Relaxed surfaces of V5Si3 (I4/mcm)

Miller indices refer to the conventional cell with roughly a = 9.4 Å, c = 4.8 Å. A slab's termination, or an adsorbate's site, needn't be the most stable one. Unless it was free, the lattice is the bulk crystal's, which may come from another functional.

A (101) slab (18 Si and 30 V atoms), relaxed in r2SCAN:
48
Lattice="7.0165 0 0 0.786 6.9724 0 0 0 26.5262" pbc="T T F"
V 1.362 4.085 7.686
Si 5.382 0.697 7.831
Si 1.917 1.709 7.796
V 6.052 5.218 8.018
V 4.105 2.847 8.107
Si 3.431 5.195 8.272
V 1.294 6.577 8.332
V 6.72 2.551 8.8
V 3.391 0.302 9.289
V 2.508 3.167 9.934
Si 7.478 4.603 9.939
V 5.052 4.531 10.034
Si 1.201 1.112 10.101
V 6.754 6.933 10.26
Si 4.667 2.085 10.514
V 2.499 5.734 10.772
V 6.845 2.656 11.539
Si 4.687 6.27 11.806
V 2.654 1.417 12.136
Si 0.41 0.335 12.207
V 4.324 3.855 12.231
V 6.858 5.196 12.357
Si 1.861 3.736 12.501
V 5.145 1.147 12.954
V 2.658 5.825 13.572
Si 5.942 3.236 14.025
V 0.945 1.776 14.169
V 3.479 3.118 14.296
Si 7.392 6.637 14.319
V 5.149 5.555 14.39
Si 3.115 0.703 14.72
V 0.957 4.316 14.988
V 5.303 1.239 15.754
Si 3.136 4.887 16.013
V 1.048 0.039 16.266
Si 6.601 5.861 16.425
V 2.75 2.442 16.492
Si 0.324 2.369 16.587
V 5.295 3.806 16.593
V 4.411 6.67 17.237
V 1.082 4.422 17.726
V 6.508 0.396 18.194
Si 4.372 1.777 18.254
V 3.697 4.126 18.419
V 1.75 1.755 18.508
Si 5.886 5.263 18.73
Si 2.42 6.275 18.695
V 6.441 2.887 18.841

A (001) slab (30 Si and 50 V atoms), relaxed in r2SCAN with the first 32 atoms held:
80
Lattice="9.3506 0 0 0 9.3506 0 0 0 25.1279" pbc="T T F"
V 7.251 0.696 10.803
Si 3.124 1.551 10.803
V 0.696 2.1 10.803
V 5.372 2.576 10.803
Si 7.799 3.124 10.803
V 2.576 3.979 10.803
V 6.775 5.372 10.803
Si 1.551 6.227 10.803
V 3.979 6.775 10.803
V 8.654 7.251 10.803
Si 6.227 7.799 10.803
V 2.1 8.654 10.803
Si 0 0 11.977
V 4.675 0 11.977
V 0 4.675 11.977
Si 4.675 4.675 11.977
V 2.1 0.696 13.151
Si 6.227 1.551 13.151
V 8.654 2.1 13.151
V 3.979 2.576 13.151
Si 1.551 3.124 13.151
V 6.775 3.979 13.151
V 2.576 5.372 13.151
Si 7.799 6.227 13.151
V 5.372 6.775 13.151
V 0.696 7.251 13.151
Si 3.124 7.799 13.151
V 7.251 8.654 13.151
Si 0 0 14.325
V 4.675 0 14.325
V 0 4.675 14.325
Si 4.675 4.675 14.325
Si 0 0 7.251
V 4.675 0 7.348
V 0 4.675 7.348
Si 4.675 4.675 7.251
V 2.123 0.629 8.5
Si 6.297 1.621 8.544
V 8.721 2.123 8.5
V 4.046 2.552 8.5
Si 1.621 3.054 8.544
V 6.799 4.046 8.5
V 2.552 5.304 8.5
Si 7.729 6.297 8.544
V 5.304 6.799 8.5
V 0.629 7.227 8.5
Si 3.054 7.729 8.544
V 7.227 8.721 8.5
V 4.675 0 9.542
V 0 4.675 9.542
Si 0 0 9.607
Si 4.675 4.675 9.607
Si 3.144 1.531 15.435
Si 7.819 3.144 15.435
Si 1.531 6.207 15.435
Si 6.207 7.819 15.435
V 7.291 0.692 15.5
V 0.692 2.059 15.5
V 5.367 2.616 15.5
V 2.616 3.984 15.5
V 6.734 5.367 15.5
V 3.984 6.734 15.5
V 8.659 7.291 15.5
V 2.059 8.659 15.5
Si 0 0 16.79
V 4.675 0 16.839
V 0 4.675 16.839
Si 4.675 4.675 16.79
V 2.15 0.676 17.608
V 8.674 2.15 17.608
V 3.999 2.525 17.608
V 6.825 3.999 17.608
V 2.525 5.352 17.608
V 5.352 6.825 17.608
V 0.676 7.201 17.608
V 7.201 8.674 17.608
Si 6.252 1.576 17.901
Si 1.576 3.099 17.901
Si 7.774 6.252 17.901
Si 3.099 7.774 17.901

A (211) slab (24 Si and 40 V atoms), relaxed in r2SCAN:
64
Lattice="7.0165 0 0 -2.358 9.3697 0 0 0 27.0387" pbc="T T F"
Si 3.035 4.832 7.385
V 0.96 3.558 7.626
Si 5.864 2.255 7.873
Si -1.067 6.966 7.922
V 3.422 2.294 8.085
V 5.256 4.652 8.46
V 1.089 5.951 8.535
V 0.254 9.066 8.742
V 3.586 6.578 9.109
V 0.896 1.709 9.23
V 5.084 0.396 9.297
Si -2.048 8.615 9.337
V 2.701 3.867 9.647
Si 0.204 4.217 9.964
Si 1.587 7.766 10.33
Si 3.054 1.598 10.444
V 5.242 2.726 10.365
V -0.692 6.716 10.476
Si 4.412 5.178 10.921
Si 6.649 0.781 11.16
V 1.956 5.474 11.207
V 3.777 7.739 11.523
V -0.519 9.08 11.472
V 1.063 2.765 11.765
V 4.396 0.387 12.146
V 3.562 3.374 12.387
V -0.639 4.782 12.39
Si 5.828 2.345 12.737
V 1.137 7.059 12.706
Si -1.317 7.33 13.033
V 3.74 5.862 13.438
Si 2.339 1.508 13.474
V 0.133 0.41 13.6
Si 1.533 4.764 13.565
Si 2.831 8.312 14.005
Si 5.061 3.927 14.302
V 0.378 8.583 14.333
V 4.511 1.49 14.649
V 0.31 2.898 14.651
V -0.523 5.885 14.893
V 2.81 3.507 15.274
V 4.754 7.903 15.516
V 2.034 6.561 15.567
V 1.917 0.798 15.832
Si 4.24 5.491 15.879
Si 6.477 1.094 16.118
Si 0.819 4.674 16.594
V 2.206 8.925 16.563
V 5.647 3.546 16.674
Si -0.072 7.876 16.709
Si 3.668 2.055 17.075
V 1.171 2.405 17.392
V -1.212 5.876 17.742
Si 3.562 7.027 17.701
V 2.976 4.563 17.809
V -2.072 9.064 17.93
V 1.261 6.576 18.297
V 2.784 0.321 18.504
V 5.633 1.62 18.579
V 0.45 3.978 18.954
Si 2.582 8.675 19.117
Si 5.025 4.017 19.166
V 2.913 2.714 19.413
Si 0.837 1.44 19.653

A (100) slab (18 Si and 30 V atoms), relaxed in r2SCAN:
48
Lattice="4.6968 0 0 0 9.3506 0 0 0 29.0616" pbc="T T F"
V 2.348 0.744 7.559
V 0 8.607 7.559
Si 0 1.625 8.279
Si 2.348 7.726 8.279
V 2.348 2.448 9.2
V 0 6.902 9.2
Si 1.174 4.675 9.615
Si 3.523 4.675 9.615
V 1.174 0 9.895
V 3.523 0 9.895
V 0 2.613 10.561
V 2.348 6.737 10.561
Si 2.348 1.549 11.451
Si 0 7.802 11.451
V 2.348 4.007 11.862
V 0 5.343 11.862
V 0 0.707 12.456
V 2.348 8.644 12.456
Si 0 3.144 12.957
Si 2.348 6.206 12.957
V 2.348 2.111 13.863
V 0 7.239 13.863
Si 1.174 0 14.531
Si 3.523 0 14.531
V 1.174 4.675 14.531
V 3.523 4.675 14.531
V 0 2.111 15.199
V 2.348 7.239 15.199
Si 2.348 3.144 16.105
Si 0 6.206 16.105
V 2.348 0.707 16.605
V 0 8.644 16.605
V 0 4.007 17.2
V 2.348 5.343 17.2
Si 0 1.549 17.611
Si 2.348 7.802 17.611
V 2.348 2.613 18.5
V 0 6.737 18.5
V 1.174 0 19.167
V 3.523 0 19.167
Si 1.174 4.675 19.447
Si 3.523 4.675 19.447
V 0 2.448 19.861
V 2.348 6.902 19.861
Si 2.348 1.625 20.783
Si 0 7.726 20.783
V 0 0.744 21.503
V 2.348 8.607 21.503

A (112) slab (30 Si and 50 V atoms), relaxed in r2SCAN:
80
Lattice="7.0165 0 0 0 13.2237 0 0 0 25.6249" pbc="T T F"
V 4.2 3.306 7.41
Si 1.777 3.306 7.8
V 1.647 8.556 7.993
V 1.647 11.28 7.993
Si 0.307 0.081 8.158
V 2.629 1.016 8.16
V 2.629 5.596 8.16
Si 0.307 6.531 8.158
Si 3.905 7.694 8.369
Si 3.905 12.142 8.369
V 5.07 1.061 8.959
V 5.07 5.55 8.959
Si 5.985 3.306 9.226
V 6.111 8.539 9.189
V 6.111 11.296 9.189
V 3.5 9.918 9.306
V 3.538 3.306 9.505
V 0.937 1.954 9.813
V 0.937 4.658 9.813
Si 1.013 9.918 9.998
V 1.829 7.587 10.117
V 1.829 12.248 10.117
Si 6.639 0.003 10.558
Si 6.639 6.608 10.558
Si 3.089 1.115 10.674
Si 3.089 5.496 10.674
V 4.393 7.591 11.046
V 4.393 12.245 11.046
Si 5.177 9.918 11.226
V 5.293 1.952 11.404
V 5.293 4.659 11.404
V 2.767 9.918 11.704
V 2.711 3.306 11.751
Si 0.252 3.306 12.045
V 0.124 8.602 12.078
V 0.124 11.233 12.078
V 1.064 0.976 12.371
V 1.064 5.636 12.371
Si 5.838 6.625 12.812
Si 2.329 7.747 12.812
Si 2.329 12.089 12.812
Si 5.838 13.211 12.812
V 3.595 0.976 13.254
V 3.595 5.636 13.254
V 4.535 8.602 13.547
V 4.535 11.233 13.547
Si 4.406 3.306 13.58
V 1.948 3.306 13.874
V 1.892 9.918 13.921
V 6.383 1.952 14.221
V 6.383 4.659 14.221
Si 6.498 9.918 14.399
V 0.266 7.591 14.579
V 0.266 12.245 14.579
Si 1.569 1.115 14.951
Si 1.569 5.496 14.951
Si 5.036 0.003 15.067
Si 5.036 6.608 15.067
V 2.83 7.587 15.508
V 2.83 12.248 15.508
Si 3.645 9.918 15.627
V 3.722 1.954 15.812
V 3.722 4.658 15.812
V 1.12 3.306 16.12
V 1.159 9.918 16.319
Si 5.69 3.306 16.398
V 5.564 8.539 16.436
V 5.564 11.296 16.436
V 6.605 1.061 16.666
V 6.605 5.55 16.666
Si 0.753 7.694 17.256
Si 0.753 12.142 17.256
Si 4.351 0.081 17.466
V 2.03 1.016 17.465
V 2.03 5.596 17.465
Si 4.351 6.531 17.466
V 3.012 8.556 17.632
V 3.012 11.28 17.632
Si 2.881 3.306 17.825
V 0.459 3.306 18.215

A (110) slab (12 Si and 20 V atoms), relaxed in r2SCAN with the first 12 atoms held:
32
Lattice="4.6968 0 0 2.3484 6.6119 0 0 0 26.7914" pbc="T T F"
V 4.697 0.992 11.915
V 4.697 5.619 11.915
Si 4.697 3.306 12.78
V 2.348 1.977 12.899
V 2.348 4.635 12.899
Si 1.174 0 13.892
Si 3.523 0 13.892
V 4.697 1.977 14.884
V 4.697 4.635 14.884
Si 2.348 3.306 15.004
V 2.348 0.992 15.869
V 2.348 5.619 15.869
Si 1.174 0 7.273
Si 3.523 0 7.273
V 2.348 1.999 8.335
Si 4.697 3.306 8.276
V 2.348 4.612 8.335
V 4.697 1.014 9.24
V 4.697 5.598 9.24
Si 2.348 1.096 10.587
V 1.175 3.306 10.574
V 3.522 3.306 10.574
Si 2.348 5.516 10.587
Si 4.697 1.128 17.207
V 1.189 3.306 17.189
V 3.507 3.306 17.189
Si 4.697 5.484 17.207
V 2.348 1.052 18.391
V 2.348 5.56 18.391
V 4.697 2.143 19.397
V 4.697 4.468 19.397
Si 2.348 3.306 19.516

A (111) slab (36 Si and 60 V atoms), relaxed in r2SCAN:
96
Lattice="10.4639 0 0 -2.1082 10.2493 0 0 0 26.0472" pbc="T T F"
Si 4.873 6.129 7.463
Si 6.746 2.963 8.011
Si 0.533 8.152 8.003
Si 3.884 9.686 8.003
V 9.138 3.703 8.097
V 0.293 5.659 8.108
V 1.489 3.09 8.191
V 4.288 3.857 8.244
V 5.953 8.156 8.221
V 1.32 0.124 8.306
V 2.97 7.459 8.438
Si 3.376 1.528 8.535
V 7.905 0.832 8.584
V 6.904 5.418 8.639
V 8.652 7.502 8.714
Si 10.085 1.737 9.221
Si 2.393 5.183 9.298
V 1.883 9.566 9.648
V 5.66 1.36 9.688
V 7.589 9.624 9.912
Si 9.011 5.42 9.968
V 4.626 6.071 10.001
V 0.518 3.832 10.14
Si 5.798 3.809 10.127
V 4.775 8.896 10.134
Si -0.457 8.915 10.151
V 8.151 3.133 10.305
V 0.616 6.722 10.307
V 1.652 1.153 10.491
V 3.381 3.286 10.514
Si 6.665 7.388 10.478
Si 7.641 0.826 11.132
Si 2.79 7.709 11.082
Si 3.847 1.128 11.7
V 7.08 5.289 11.703
V 8.796 7.368 11.706
V 9.825 1.784 11.899
V 2.304 5.389 11.916
V -0.505 4.682 12.115
Si 4.703 4.696 12.06
Si -1.59 9.821 12.05
V 3.649 9.808 12.083
V 5.835 2.474 12.27
V 0.827 9.151 12.274
Si 1.401 3.119 12.367
V 4.792 7.182 12.459
V 6.471 9.233 12.478
Si 8.014 3.419 13.018
Si 0.342 6.83 13.029
V 1.885 1.016 13.57
V 3.563 3.068 13.588
Si 6.955 7.13 13.68
V 7.529 1.098 13.773
V 2.52 7.775 13.777
V 8.861 5.568 13.932
V 4.706 0.442 13.964
Si 9.946 0.428 13.997
Si 3.653 5.553 13.987
V 6.051 4.86 14.131
V -1.469 8.465 14.148
V -0.44 2.881 14.342
V 1.276 4.961 14.344
Si 4.509 9.121 14.347
Si 0.714 9.423 14.915
Si 5.565 2.54 14.965
V 4.975 6.964 15.533
Si 1.69 2.861 15.569
V 6.704 9.097 15.556
V 7.74 3.527 15.74
V 0.205 7.116 15.742
Si 8.813 1.334 15.896
V 3.581 1.353 15.913
Si 2.558 6.441 15.92
V 7.838 6.417 15.908
V 3.73 4.178 16.046
V 0.767 0.626 16.135
Si -0.656 4.83 16.079
V 6.473 0.684 16.399
V 2.696 8.889 16.359
Si 5.963 5.067 16.749
Si -1.729 8.512 16.826
V -0.296 2.748 17.334
V 1.451 4.831 17.408
Si 4.98 8.722 17.512
V 0.451 9.417 17.463
V 5.386 2.79 17.609
V 7.036 10.126 17.741
V 2.403 2.093 17.827
V 4.067 6.392 17.803
V 8.063 4.59 17.94
V 6.867 7.159 17.856
Si 4.471 0.563 18.044
Si 7.823 2.097 18.044
V -0.782 6.546 17.95
Si 1.61 7.286 18.036
Si 3.483 4.121 18.584

A (321) slab (30 Si and 50 V atoms), relaxed in r2SCAN:
80
Lattice="7.0165 0 0 3.0865 12.8898 0 0 0 25.1375" pbc="T T F"
Si 3.009 4.041 7.37
Si 5.895 6.128 7.369
V 7.315 12.672 7.461
Si 1.796 0.175 7.588
V 1.024 2.671 7.846
V 7.223 8.284 7.8
V 5.444 10.6 7.772
V 8.074 5.339 8.191
Si 4.886 8.156 8.199
Si 5.887 1.466 8.337
V 2.641 9.137 8.333
V 5.291 3.976 8.445
V 3.477 1.726 8.526
V 2.933 11.86 8.543
V 3.542 6.113 8.617
Si 7.76 10.659 8.586
Si 8.571 7.425 9.587
V 5.734 12.052 9.742
V 0.893 1.324 9.843
V 2.675 3.572 9.781
Si 4.304 10.023 9.772
V 6.283 6.524 9.901
Si 7.23 3.971 9.983
V 6.563 9.067 10.199
V 8.285 12.833 10.226
V 5.275 2.624 10.684
Si 4.4 5.126 10.679
V 3.759 7.758 10.679
V 9.056 9.939 10.752
V 1.95 5.454 10.931
Si 3.513 11.95 10.883
Si 3.106 1.492 11.02
Si 6.995 11.345 11.744
Si 6.636 0.963 11.992
V 8.145 7.369 12.023
V 1.072 2.987 12.091
V 6.373 5.116 12.215
Si 5.714 7.773 12.216
V 4.784 10.28 12.186
V 3.571 3.724 12.514
V 1.873 0.076 12.623
Si 2.817 8.916 12.921
V 9.174 11.573 12.923
V 4.373 0.812 13.046
V 3.747 6.409 12.952
Si 5.826 2.836 13.145
V 7.402 9.321 13.114
Si 1.536 5.344 13.393
Si 2.339 2.307 14.117
V 6.581 11.235 14.206
Si 5.018 4.739 14.255
V 6.492 6.75 14.385
V 7.186 1.176 14.454
V 4.772 8.931 14.458
Si 4.131 11.563 14.458
V 7.263 3.856 14.912
V 1.968 7.623 14.939
V 9.264 10.165 15.236
Si 8.318 12.719 15.154
V 4.551 2.475 15.294
V 2.77 0.228 15.357
V 2.797 4.637 15.395
Si 4.227 6.666 15.366
Si 6.977 9.264 15.55
V 4.989 10.576 16.521
V 1.967 2.073 16.612
V 5.598 4.829 16.594
Si 7.787 6.03 16.552
V 3.24 12.713 16.693
Si 6.574 2.333 16.8
V 5.89 7.552 16.805
Si 3.645 8.533 16.938
V 7.474 11.35 16.947
V 4.42 1.129 17.291
V 8.324 8.406 17.337
V 3.087 6.089 17.365
Si 3.649 3.624 17.55
V 1.216 4.017 17.677
Si 2.636 10.561 17.768
Si 5.522 12.648 17.767

A (411) slab (36 Si and 60 V atoms), relaxed in r2SCAN:
96
Lattice="9.6619 0 0 1.0998 10.406 0 0 0 26.0937" pbc="T T F"
Si 7.088 5.924 7.336
V 6.549 0.414 7.527
V 2.642 7.576 7.553
Si 9.95 8.319 7.557
Si 2.589 1.501 7.907
Si 8.716 1.544 7.902
V 4.756 4.908 7.95
Si 5.257 7.329 8.03
V 5.182 9.86 8.021
V 0.763 3.333 8.095
V 7.186 3.581 8.053
Si 2.168 5.338 8.241
V 7.509 8.384 8.191
V 2.054 10.052 8.169
V 5.027 2.003 8.493
V 9.306 5.955 8.518
V 3.161 3.347 9.422
V 9.391 9.974 9.414
Si 3.675 8.568 9.465
V 1.454 7.471 9.729
Si 5.69 0.037 9.756
V 0.657 1.806 9.873
V 6.83 6.039 9.867
V 7.263 1.941 10.046
Si 5.495 3.935 10.01
Si 8.669 4.02 9.952
V 3.903 6.101 9.951
V 3.096 0.482 10.167
Si 8.512 7.827 10.329
V 1.398 4.548 10.483
V 5.879 8.32 10.538
Si 1.967 9.784 10.56
V 4.88 1.971 11.387
V 9.349 5.811 11.5
Si 8.825 0.66 11.552
Si 2.279 2.547 11.65
V 7.733 9.907 11.932
V 6.915 4.314 11.993
Si 2.045 6.437 11.966
Si 5.269 6.465 12.005
V 3.477 8.45 11.987
V 3.847 4.422 12.072
V 10.069 8.612 12.113
V 9.295 3.023 12.169
Si 5.1 10.269 12.367
Si 7.097 1.872 12.546
V 7.627 7.085 12.506
V 1.352 0.488 12.726
V 1.46 4.476 13.368
Si 5.377 3.091 13.547
V 5.947 8.284 13.588
Si 8.474 5.101 13.727
V 3.179 1.941 13.925
V 8.627 0.542 14.022
V 3.505 6.758 13.981
V 5.559 0.65 14.101
V 10.097 6.92 14.107
Si 1.867 8.933 14.128
Si 8.305 8.905 14.088
V 5.841 5.463 14.162
Si 0.533 2.417 14.444
Si 3.649 4.303 14.541
V 4.225 9.559 14.593
V 7.594 2.993 14.707
Si 1.945 5.586 15.533
V 1.414 0.416 15.611
V 7.695 7.05 15.556
Si 5.062 7.543 15.764
V 9.378 4.482 15.927
V 5.211 3.023 16.048
Si 3.806 0.944 16.142
Si 6.979 1.029 16.084
V 9.671 9.269 16.143
V 2.156 3.158 16.221
V 6.744 9.331 16.227
Si 6.784 4.927 16.338
V 2.458 7.899 16.364
Si 9.898 6.802 16.628
V 9.313 1.617 16.672
V 4.183 5.396 16.68
V 7.448 2.961 17.601
V 4.268 9.414 17.575
V 1.858 5.318 17.925
V 6.065 6.986 17.903
Si 1.744 10.032 17.853
V 5.288 1.383 18.041
V 2.049 1.631 17.999
V 7.718 0.056 18.143
V 8.392 5.51 18.073
Si 8.317 8.041 18.064
Si 3.758 3.419 18.192
Si 9.885 3.463 18.186
Si 3.624 7.051 18.537
V 1.27 7.794 18.54
V 5.925 4.549 18.566
Si 6.486 9.446 18.758

A (301) slab (24 Si and 40 V atoms), relaxed in r2SCAN with the first 24 atoms held:
64
Lattice="9.3506 0 0 4.6753 8.4554 0 0 0 24.819" pbc="T T F"
Si 10.902 5.4 10.601
Si 12.475 8.226 10.589
V 10.047 7.923 11.046
V 6.775 2.2 11.176
Si 4.675 3.564 11.245
V 9.351 3.564 11.245
V 6.775 4.927 11.314
V 5.372 7.66 11.443
Si 1.551 1.727 11.888
Si 7.799 7.356 11.9
V 3.979 1.424 12.345
V 2.576 4.157 12.474
Si 4.675 5.52 12.543
V 9.351 5.52 12.543
V 11.926 6.884 12.612
V 8.654 1.161 12.741
Si 6.227 0.858 13.198
Si 7.799 3.684 13.186
V 5.372 3.381 13.643
V 6.775 6.114 13.773
Si 4.675 7.477 13.842
V 9.351 7.477 13.842
V 2.1 0.385 13.911
V 10.047 3.118 14.04
Si 9.392 6.107 7.211
V 5.023 6.015 7.4
V 7.237 5.027 7.512
V 7.165 7.533 7.586
V 3.726 2.174 7.83
Si 1.419 1.444 7.943
Si 3.12 4.572 8.008
Si 9.445 8.253 8.288
V 10.073 3.959 8.465
V 11.442 6.802 8.603
V 4.651 7.946 8.653
V 6.823 1.11 8.818
V 5.339 3.822 8.938
Si 7.795 3.516 9.338
Si 6.256 6.326 9.453
V 8.693 6.059 9.686
V 2.64 0.208 9.849
Si 4.709 1.582 9.936
V 9.33 1.588 9.923
V 2.605 2.974 9.936
V 3.98 5.724 10.178
Si 3.113 2.778 14.446
Si 10.911 5.654 14.438
V 4.004 5.276 14.919
Si 9.34 1.018 15.144
V 11.953 8.033 15.14
V 4.634 1.03 15.168
V 7.283 2.439 15.316
V 8.75 5.006 15.357
Si 6.276 4.687 15.723
Si 7.818 7.459 15.81
V 5.343 7.261 16.114
V 2.134 1.423 16.22
V 11.379 4.217 16.282
V 4.57 3.106 16.384
V 10.205 7.131 16.472
Si 9.387 2.872 16.674
Si 6.145 1.069 17.031
Si 12.551 6.343 17.093
V 8.414 0.318 17.261
